Relaxed crystal structures

ScPtIn (P-62m), relaxed in r2SCAN+rVV10:
{"group": "P-62m", "cell": {"a": 7.547, "c": 3.496}, "sites": [["Sc", "3f", 0.3988, 0, 0], ["Pt", "1a", 0, 0, 0], ["Pt", "2d", "1/3", "2/3", 0.5], ["In", "3g", 0.7268, 0, 0.5]]}

TbPdIn (P-62m), relaxed in r2SCAN+rVV10:
{"group": "P-62m", "cell": {"a": 7.664, "c": 3.794}, "sites": [["Tb", "3f", 0.4081, 0, 0], ["Pd", "1a", 0, 0, 0], ["Pd", "2d", "1/3", "2/3", 0.5], ["In", "3g", 0.7408, 0, 0.5]]}

La2Pt7In12 (P-6), relaxed in r2SCAN+rVV10:
{"group": "P-6", "cell": {"a": 10.983, "c": 4.258}, "sites": [["La", "1a", 0, 0, 0], ["La", "1d", "1/3", "2/3", 0.5], ["Pt", "1e", "2/3", "1/3", 0], ["Pt", "3j", 0.0644, 0.4578, 0], ["Pt", "3k", 0.2477, 0.2174, 0.5], ["In", "3j", 0.1168, 0.7244, 0], ["In", "3j", 0.3829, 0.1799, 0], ["In", "3k", 0.0419, 0.2817, 0.5], ["In", "3k", 0.5353, 0.4235, 0.5]]}

ZrCoIn (Pmma), relaxed in r2SCAN+rVV10:
{"group": "Pmma", "cell": {"a": 12.955, "b": 3.292, "c": 7.453}, "sites": [["Zr", "2e", 0.25, 0, 0.1736], ["Zr", "4i", 0.0507, 0, 0.7955], ["Co", "2e", 0.25, 0, 0.5555], ["Co", "4j", 0.0925, 0.5, 0.0702], ["In", "2f", 0.25, 0.5, 0.8298], ["In", "4j", 0.1093, 0.5, 0.434]]}

ZrCoIn (P-62m), relaxed in r2SCAN+rVV10:
{"group": "P-62m", "cell": {"a": 7.363, "c": 3.36}, "sites": [["Zr", "3f", 0.3989, 0, 0], ["Co", "1a", 0, 0, 0], ["Co", "2d", "1/3", "2/3", 0.5], ["In", "3g", 0.7326, 0, 0.5]]}

ZrIrIn (P-62m), relaxed in r2SCAN+rVV10:
{"group": "P-62m", "cell": {"a": 7.666, "c": 3.303}, "sites": [["Zr", "3f", 0.3898, 0, 0], ["Ir", "1a", 0, 0, 0], ["Ir", "2d", "1/3", "2/3", 0.5], ["In", "3g", 0.7211, 0, 0.5]]}

Y3Pd3InAl2 (Amm2), relaxed in r2SCAN+rVV10:
{"group": "Amm2", "cell": {"a": 3.884, "b": 12.625, "c": 7.455}, "sites": [["Y", "2a", 0, 0, 0], ["Y", "4d", 0, 0.2087, 0.3819], ["Pd", "2a", 0, 0, 0.6102], ["Pd", "4e", 0.5, 0.171, 0.0828], ["In", "2b", 0.5, 0, 0.3421], ["Al", "4e", 0.5, 0.1219, 0.7124]]}
